Relaxed structures: Lu2CAt2

In Lu2CAt2, a fraction x of the Lu atoms was replaced by In. Every composition used one cell of 15 atoms with 6 of these sites, and the atoms and the lattice relaxed.

Lu2CAt2 (P-3m1), relaxed in r2SCAN+D3(BJ) (VASP):
{"group": "P-3m1", "cell": {"a": 3.819, "c": 10.566}, "sites": [["At", "2d", "1/3", "2/3", 0.6722], ["C", "1a", 0, 0, 0], ["Lu", "2d", "1/3", "2/3", 0.1177]]}

Lu2CAt2 (P-3m1), relaxed in rev-vdW-DF2 (VASP):
{"group": "P-3m1", "cell": {"a": 3.806, "c": 10.564}, "sites": [["At", "2d", "1/3", "2/3", 0.6713], ["C", "1a", 0, 0, 0], ["Lu", "2d", "1/3", "2/3", 0.1174]]}

Lu4In2C3At6 (C2/m), relaxed in rev-vdW-DF2 (VASP) (doubtful: the result may have an error that comes from the set-up or the analysis):
{"group": "C2/m", "cell": {"a": 6.649, "b": 11.387, "c": 10.497, "beta": 90.32}, "sites": [["At", "4i", 0.1647, 0, 0.3263], ["At", "8j", 0.1644, 0.3327, 0.3307], ["C", "2b", 0, 0.5, 0], ["C", "4g", 0, 0.1755, 0], ["In", "4i", 0.1664, 0, 0.8925], ["Lu", "8j", 0.1656, 0.3345, 0.8827]]}

Lu2In4C3At6 (C2/m), relaxed in rev-vdW-DF2 (VASP):
{"group": "C2/m", "cell": {"a": 6.784, "b": 11.237, "c": 10.483, "beta": 90.99}, "sites": [["At", "4i", 0.1582, 0, 0.6793], ["At", "8j", 0.1656, 0.3352, 0.6669], ["C", "2b", 0, 0.5, 0], ["C", "4g", 0, 0.1629, 0], ["In", "8j", 0.1541, 0.328, 0.1146], ["Lu", "4i", 0.1793, 0, 0.1073]]}

LuIn5C3At6 (P31m), relaxed in rev-vdW-DF2 (VASP):
{"group": "P31m", "cell": {"a": 6.619, "c": 10.485}, "sites": [["At", "1a", 0, 0, 0.6755], ["At", "2b", "1/3", "2/3", 0.6655], ["At", "3c", 0, 0.3251, 0.3303], ["C", "3c", 0, 0.6673, 0.9999], ["In", "2b", "1/3", "2/3", 0.1178], ["In", "3c", 0, 0.3497, 0.8894], ["Lu", "1a", 0, 0, 0.0993]]}

In2CAt2 (P-3m1), relaxed in rev-vdW-DF2 (VASP):
{"group": "P-3m1", "cell": {"a": 3.801, "c": 10.633}, "sites": [["At", "2d", "1/3", "2/3", 0.6685], ["C", "1a", 0, 0, 0], ["In", "2d", "1/3", "2/3", 0.1107]]}
